Relaxed structures: Fm-3m K2O(111) on P63/mmc SrIn2P2(0001)

7 cells of K2O(111) on 9 of SrIn2P2(0001), with [3-1-2] along [11-20]; the film is strained by +4.0% and +4.0% in the plane and −3.9% along its normal. The learned potential PET-MAD placed the film on the substrate, for up to three pairs of terminations. DFT then relaxed up to 6 Å on each side of the interface, with the rest of the substrate held and the rest of the film rigid, and the same atoms of each slab alone.

The interface (54 In, 70 K, 35 O, 54 P and 27 Sr atoms), relaxed in r2SCAN+rVV10:
240
Lattice="12.3227 0 0 -6.1614 10.6718 0 0 0 57.6" pbc="T T F"
In 2.053 1.188 7.085
In 6.161 1.188 7.085
In 10.269 1.188 7.085
In 0 4.745 7.085
In 4.107 4.745 7.085
In 8.215 4.745 7.085
In -2.054 8.302 7.085
In 2.053 8.302 7.085
In 6.161 8.302 7.085
P 0 2.374 8.297
P 4.108 2.374 8.297
P 8.215 2.374 8.297
P -2.054 5.932 8.297
P 2.054 5.932 8.297
P 6.161 5.932 8.297
P -4.108 9.489 8.297
P 0 9.489 8.297
P 4.108 9.489 8.297
Sr 0 0.002 10.225
Sr 4.108 0.002 10.225
Sr 8.215 0.002 10.225
Sr -2.054 3.559 10.225
Sr 2.054 3.559 10.225
Sr 6.162 3.559 10.225
Sr -4.107 7.116 10.225
Sr 0 7.116 10.225
Sr 4.108 7.116 10.225
P 2.054 1.186 12.208
P 6.161 1.186 12.208
P 10.269 1.186 12.208
P 0 4.743 12.208
P 4.108 4.743 12.208
P 8.215 4.743 12.208
P -2.054 8.3 12.208
P 2.054 8.3 12.208
P 6.161 8.3 12.208
In 0 2.372 13.342
In 4.108 2.372 13.342
In 8.215 2.372 13.342
In -2.054 5.929 13.342
In 2.054 5.929 13.342
In 6.161 5.929 13.342
In -4.108 9.486 13.342
In 0 9.486 13.342
In 4.108 9.486 13.342
In 0 2.372 16.121
In 4.108 2.372 16.121
In 8.215 2.372 16.121
In -2.054 5.929 16.121
In 2.054 5.929 16.121
In 6.161 5.929 16.121
In -4.108 9.486 16.121
In 0 9.486 16.121
In 4.108 9.486 16.121
P 2.054 1.186 17.255
P 6.161 1.186 17.255
P 10.269 1.186 17.255
P 0 4.743 17.255
P 4.108 4.743 17.255
P 8.215 4.743 17.255
P -2.054 8.3 17.255
P 2.054 8.3 17.255
P 6.161 8.3 17.255
Sr 0 0 19.202
Sr 4.108 0 19.202
Sr 8.215 0 19.202
Sr -2.054 3.557 19.202
Sr 2.054 3.557 19.202
Sr 6.161 3.557 19.202
Sr -4.108 7.114 19.202
Sr 0 7.114 19.202
Sr 4.108 7.114 19.202
P 0 2.372 21.148
P 4.108 2.372 21.148
P 8.215 2.372 21.148
P -2.054 5.929 21.148
P 2.054 5.929 21.148
P 6.161 5.929 21.148
P -4.108 9.486 21.148
P 0 9.486 21.148
P 4.108 9.486 21.148
In 2.054 1.186 22.282
In 6.161 1.186 22.282
In 10.269 1.186 22.282
In 0 4.743 22.282
In 4.108 4.743 22.282
In 8.215 4.743 22.282
In -2.054 8.3 22.282
In 2.054 8.3 22.282
In 6.161 8.3 22.282
In 2.054 1.186 25.061
In 6.161 1.186 25.061
In 10.269 1.186 25.061
In 0 4.743 25.061
In 4.108 4.743 25.061
In 8.215 4.743 25.061
In -2.054 8.3 25.061
In 2.054 8.3 25.061
In 6.161 8.3 25.061
P 0 2.372 26.196
P 4.108 2.372 26.196
P 8.215 2.372 26.196
P -2.054 5.929 26.196
P 2.054 5.929 26.196
P 6.161 5.929 26.196
P -4.108 9.486 26.196
P 0 9.486 26.196
P 4.108 9.486 26.196
Sr 12.279 0.009 28.135
Sr 2.066 3.514 28.134
Sr -2.022 3.587 28.135
Sr 4.155 0.022 28.151
Sr 6.131 3.575 28.158
Sr -0.04 7.149 28.151
Sr 4.142 7.132 28.161
Sr 8.218 7.078 28.163
Sr 2.045 10.617 28.151
P 2.042 1.198 30.051
P 6.152 1.165 30.113
P 10.277 1.177 30.053
P -0.009 4.735 30.051
P -2.024 8.315 30.119
P 2.043 8.315 30.122
P 4.16 4.679 30.175
P 8.247 4.815 30.184
P 6.091 8.283 30.186
In 8.218 2.394 30.735
In 2.078 5.907 30.735
In -4.129 9.481 30.745
In -0.014 2.372 31.383
In 6.163 5.92 31.5
In -1.928 5.988 31.542
In 4.079 2.245 31.551
In 0.013 9.495 31.585
In 4.02 9.555 31.555
K 7.974 0.645 34.377
K 0.848 7.121 34.363
K -2.356 10.021 34.396
K 4.466 4.037 34.511
K 8.713 5.174 34.461
K 5.589 8.387 34.477
K 0.154 2.339 34.73
O 9.727 2.838 35.606
O 1.897 4.398 35.623
O 6.274 5.89 35.591
O -5.121 10.421 35.599
O 5.421 1.275 35.683
O -1.569 7.513 35.679
O 2.679 8.965 35.66
K 10.62 0.264 36.272
K 2.836 1.807 36.31
K -0.783 4.971 36.265
K 3.546 6.482 36.332
K -4.162 7.942 36.327
K 7.12 3.243 36.375
K 0.119 9.481 36.43
K 9.813 2.855 38.18
K 1.869 4.37 38.19
K 6.274 5.908 38.164
K -1.623 7.425 38.247
K 2.758 8.965 38.237
K -5.17 10.468 38.175
K 5.385 1.316 38.26
O 10.679 0.309 39.048
O 2.761 1.83 39.059
O 7.145 3.355 39.073
O -0.764 4.888 39.05
O 3.638 6.425 39.062
O -4.273 7.925 39.061
O 0.121 9.463 39.109
K 8.04 0.82 39.89
K 0.118 2.344 39.89
K 4.519 3.869 39.89
K 8.92 5.393 39.89
K 0.998 6.918 39.89
K 5.399 8.442 39.89
K -2.523 9.967 39.89
K 10.679 0.311 41.695
K 2.757 1.836 41.695
K 7.158 3.36 41.695
K -0.763 4.885 41.695
K 3.638 6.409 41.695
K -4.284 7.934 41.695
K 0.117 9.458 41.695
O 8.041 0.821 42.548
O 0.119 2.345 42.548
O 4.52 3.87 42.548
O 8.921 5.395 42.548
O 1 6.919 42.548
O 5.401 8.444 42.548
O -2.521 9.968 42.548
K 5.399 1.328 43.404
K 9.8 2.852 43.404
K 1.878 4.377 43.404
K 6.279 5.901 43.404
K -1.643 7.426 43.404
K 2.758 8.95 43.404
K -5.163 10.475 43.404
K 8.039 0.819 45.209
K 0.117 2.344 45.209
K 4.518 3.868 45.209
K 8.919 5.393 45.209
K 0.997 6.918 45.209
K 5.398 8.442 45.209
K -2.524 9.967 45.209
O 5.403 1.328 46.052
O 9.805 2.853 46.052
O 1.883 4.377 46.052
O 6.284 5.902 46.052
O -1.638 7.426 46.052
O 2.763 8.951 46.052
O -5.159 10.475 46.052
K 10.683 0.307 46.898
K 2.762 1.831 46.898
K 7.163 3.356 46.898
K -0.759 4.88 46.898
K 3.642 6.405 46.898
K -4.28 7.93 46.898
K 0.121 9.454 46.898
K 5.405 1.327 48.712
K 9.806 2.851 48.712
K 1.884 4.376 48.712
K 6.285 5.9 48.712
K -1.636 7.425 48.712
K 2.765 8.949 48.712
K -5.157 10.474 48.712
O 10.691 0.302 49.564
O 2.769 1.827 49.564
O 7.17 3.351 49.564
O -0.752 4.875 49.564
O 3.649 6.4 49.564
O -4.273 7.925 49.564
O 0.128 9.449 49.564
K 8.05 0.817 50.544
K 0.128 2.341 50.544
K 4.529 3.866 50.544
K 8.93 5.39 50.544
K 1.008 6.915 50.544
K 5.409 8.439 50.544
K -2.513 9.964 50.544

The strained slab of Fm-3m K2O(111) alone (70 K and 35 O atoms), relaxed in r2SCAN+rVV10:
105
Lattice="12.3227 0 0 -6.1614 10.6718 0 0 0 30.24" pbc="T T F"
K 8.045 0.818 7.182
K 0.124 2.342 7.182
K 4.525 3.867 7.182
K 8.926 5.391 7.182
K 1.004 6.916 7.182
K 5.405 8.44 7.182
K -2.517 9.965 7.182
O 5.404 1.326 8.111
O 9.805 2.851 8.111
O 1.883 4.375 8.111
O 6.284 5.9 8.111
O -1.638 7.425 8.111
O 2.763 8.949 8.111
O -5.159 10.474 8.111
K 10.685 0.31 8.952
K 2.763 1.835 8.952
K 7.164 3.359 8.952
K -0.758 4.884 8.952
K 3.643 6.408 8.952
K -4.279 7.933 8.952
K 0.122 9.458 8.952
K 5.403 1.329 10.761
K 9.804 2.854 10.761
K 1.882 4.378 10.761
K 6.283 5.903 10.761
K -1.638 7.427 10.761
K 2.763 8.952 10.761
K -5.159 10.477 10.761
O 10.685 0.315 11.611
O 2.763 1.839 11.611
O 7.164 3.364 11.611
O -0.758 4.888 11.611
O 3.643 6.413 11.611
O -4.279 7.937 11.611
O 0.122 9.462 11.611
K 8.044 0.824 12.461
K 0.122 2.349 12.461
K 4.523 3.873 12.461
K 8.924 5.398 12.461
K 1.002 6.922 12.461
K 5.403 8.447 12.461
K -2.518 9.972 12.461
K 10.684 0.316 14.266
K 2.762 1.84 14.266
K 7.163 3.365 14.266
K -0.759 4.889 14.266
K 3.642 6.414 14.266
K -4.28 7.939 14.266
K 0.121 9.463 14.266
O 8.046 0.826 15.119
O 0.124 2.35 15.119
O 4.525 3.875 15.119
O 8.926 5.399 15.119
O 1.004 6.924 15.119
O 5.405 8.448 15.119
O -2.517 9.973 15.119
K 5.403 1.332 15.975
K 9.804 2.857 15.975
K 1.883 4.381 15.975
K 6.284 5.906 15.975
K -1.638 7.431 15.975
K 2.763 8.955 15.975
K -5.159 10.48 15.975
K 8.043 0.824 17.78
K 0.121 2.349 17.78
K 4.522 3.873 17.78
K 8.923 5.398 17.78
K 1.001 6.922 17.78
K 5.402 8.447 17.78
K -2.519 9.971 17.78
O 5.408 1.333 18.623
O 9.809 2.857 18.623
O 1.887 4.382 18.623
O 6.288 5.907 18.623
O -1.634 7.431 18.623
O 2.767 8.956 18.623
O -5.154 10.48 18.623
K 10.688 0.312 19.469
K 2.766 1.836 19.469
K 7.167 3.361 19.469
K -0.755 4.885 19.469
K 3.646 6.41 19.469
K -4.276 7.934 19.469
K 0.125 9.459 19.469
K 5.41 1.331 21.283
K 9.811 2.856 21.283
K 1.889 4.38 21.283
K 6.29 5.905 21.283
K -1.632 7.429 21.283
K 2.769 8.954 21.283
K -5.153 10.478 21.283
O 10.695 0.307 22.135
O 2.773 1.831 22.135
O 7.174 3.356 22.135
O -0.747 4.88 22.135
O 3.654 6.405 22.135
O -4.268 7.929 22.135
O 0.133 9.454 22.135
K 8.054 0.821 23.115
K 0.132 2.346 23.115
K 4.533 3.87 23.115
K 8.934 5.395 23.115
K 1.013 6.919 23.115
K 5.414 8.444 23.115
K -2.508 9.968 23.115
